Relaxed surfaces of HoPd2Si2 (I4/mmm)

Miller indices refer to the conventional cell with roughly a = 4.1 Å, c = 9.9 Å. A slab's termination, or an adsorbate's site, needn't be the most stable one. Unless it was free, the lattice is the bulk crystal's, which may come from another functional.

A (103) slab (3 Ho, 6 Pd and 6 Si atoms), relaxed in RPBE:
15
Lattice="4.1777 0 0 -2.0889 8.0206 0 0 0 21.8588" pbc="T T F"
Pd 2.088 1.515 7.936
Si 0 7.017 7.924
Ho 2.089 4.781 8.489
Si -0.001 2.466 8.614
Pd 2.088 7.878 8.863
Pd 0 6.362 10.296
Si 0 3.834 10.565
Ho 2.089 1.492 10.929
Si 2.089 7.172 11.294
Pd 2.089 4.644 11.563
Pd 0 3.128 12.996
Si 0.001 0.519 13.244
Ho 0 6.224 13.37
Pd 2.09 1.47 13.923
Si 2.089 3.988 13.934

A (103) slab with O added as an adsorbate (6 Ho, 1 O, 12 Pd and 12 Si atoms), relaxed in RPBE with the first 16 atoms held:
31
Lattice="2.0889 8.0206 0 -8.3554 0 0 0 0 21.8588" pbc="T T F"
Pd -6.267 1.515 6.686
Pd -2.09 1.515 6.686
Si -4.178 7.017 6.674
Si 0 7.017 6.674
Ho -6.267 4.781 7.239
Ho -2.089 4.781 7.239
Si -4.179 2.466 7.364
Si -0.001 2.466 7.364
Pd -6.267 7.878 7.613
Pd -2.089 7.878 7.613
Pd -4.178 6.362 9.046
Pd 0 6.362 9.046
Si -4.178 3.834 9.315
Si 0 3.834 9.315
Ho -6.267 1.492 9.679
Ho -2.089 1.492 9.679
Si -2.091 7.191 10.023
Si -6.263 7.171 10.057
Pd -2.084 4.606 10.267
Pd -6.273 4.681 10.345
Pd 0.003 3.14 11.741
Pd -4.182 3.173 11.743
Si -4.18 0.637 11.893
Si 0.012 0.519 12.002
Ho -3.984 6.268 12.235
Ho -0.201 6.276 12.243
Si -2.088 3.913 12.65
Pd -6.27 1.493 12.681
Pd -2.08 1.462 12.721
Si -6.277 4.012 12.697
O -2.069 5.454 13.357

A (103) slab with CO added as an adsorbate (1 C, 6 Ho, 1 O, 12 Pd and 12 Si atoms), relaxed in RPBE with the first 16 atoms held:
32
Lattice="2.0889 8.0206 0 -8.3554 0 0 0 0 21.8588" pbc="T T F"
Pd -6.267 1.515 6.686
Pd -2.09 1.515 6.686
Si -4.178 7.017 6.674
Si 0 7.017 6.674
Ho -6.267 4.781 7.239
Ho -2.089 4.781 7.239
Si -4.179 2.466 7.364
Si -0.001 2.466 7.364
Pd -6.267 7.878 7.613
Pd -2.089 7.878 7.613
Pd -4.178 6.362 9.046
Pd 0 6.362 9.046
Si -4.178 3.834 9.315
Si 0 3.834 9.315
Ho -6.267 1.492 9.679
Ho -2.089 1.492 9.679
Si -6.271 7.179 10.033
Si -2.091 7.184 10.025
Pd -6.266 4.679 10.33
Pd -2.081 4.651 10.316
Pd -4.184 3.109 11.69
Pd 0.006 3.11 11.725
Si -4.167 0.591 11.902
Si 0.026 0.541 11.95
Ho -0.078 6.25 12.218
Ho -4.133 6.28 12.278
Pd -2.072 1.408 12.69
Pd -6.249 1.465 12.674
Si -6.268 3.934 12.662
Si -2.079 3.881 12.674
C -2.13 5.487 13.601
O -2.986 6.141 14.278

A (103) slab with CO added as an adsorbate (1 C, 6 Ho, 1 O, 12 Pd and 12 Si atoms), relaxed in RPBE with the first 16 atoms held:
32
Lattice="2.0889 8.0206 0 -8.3554 0 0 0 0 21.8588" pbc="T T F"
Pd -6.267 1.515 6.686
Pd -2.09 1.515 6.686
Si -4.178 7.017 6.674
Si 0 7.017 6.674
Ho -6.267 4.781 7.239
Ho -2.089 4.781 7.239
Si -4.179 2.466 7.364
Si -0.001 2.466 7.364
Pd -6.267 7.878 7.613
Pd -2.089 7.878 7.613
Pd -4.178 6.362 9.046
Pd 0 6.362 9.046
Si -4.178 3.834 9.315
Si 0 3.834 9.315
Ho -6.267 1.492 9.679
Ho -2.089 1.492 9.679
Si -6.262 7.186 10.036
Si -2.091 7.183 10.036
Pd -6.265 4.657 10.314
Pd -2.088 4.651 10.309
Pd -4.206 3.11 11.725
Pd 0.036 3.113 11.727
Si -4.208 0.557 11.957
Si 0.033 0.56 11.959
Ho -4.183 6.243 12.125
Ho 0.006 6.24 12.109
Pd -2.087 1.47 12.64
Si -6.262 3.995 12.689
Si -2.084 3.965 12.657
Pd -6.264 1.428 12.991
C -6.267 1.197 14.953
O -6.272 0.985 16.089

A (103) slab with CO added as an adsorbate (1 C, 6 Ho, 1 O, 12 Pd and 12 Si atoms), relaxed in RPBE with the first 16 atoms held:
32
Lattice="2.0889 8.0206 0 -8.3554 0 0 0 0 21.8588" pbc="T T F"
Pd -6.267 1.515 6.686
Pd -2.09 1.515 6.686
Si -4.178 7.017 6.674
Si 0 7.017 6.674
Ho -6.267 4.781 7.239
Ho -2.089 4.781 7.239
Si -4.179 2.466 7.364
Si -0.001 2.466 7.364
Pd -6.267 7.878 7.613
Pd -2.089 7.878 7.613
Pd -4.178 6.362 9.046
Pd 0 6.362 9.046
Si -4.178 3.834 9.315
Si 0 3.834 9.315
Ho -6.267 1.492 9.679
Ho -2.089 1.492 9.679
Si -6.269 7.181 10.04
Si -2.085 7.177 10.04
Pd -6.268 4.657 10.318
Pd -2.085 4.654 10.32
Pd -4.176 3.131 11.744
Pd 0.003 3.103 11.725
Si -4.175 0.529 11.979
Si 0 0.528 11.988
Ho -4.176 6.237 12.115
Ho -0.001 6.204 12.188
Pd -6.262 1.462 12.675
Pd -2.09 1.468 12.679
Si -6.275 3.971 12.672
Si -2.075 3.969 12.674
C -0.009 5.622 14.61
O -0.012 5.357 15.731
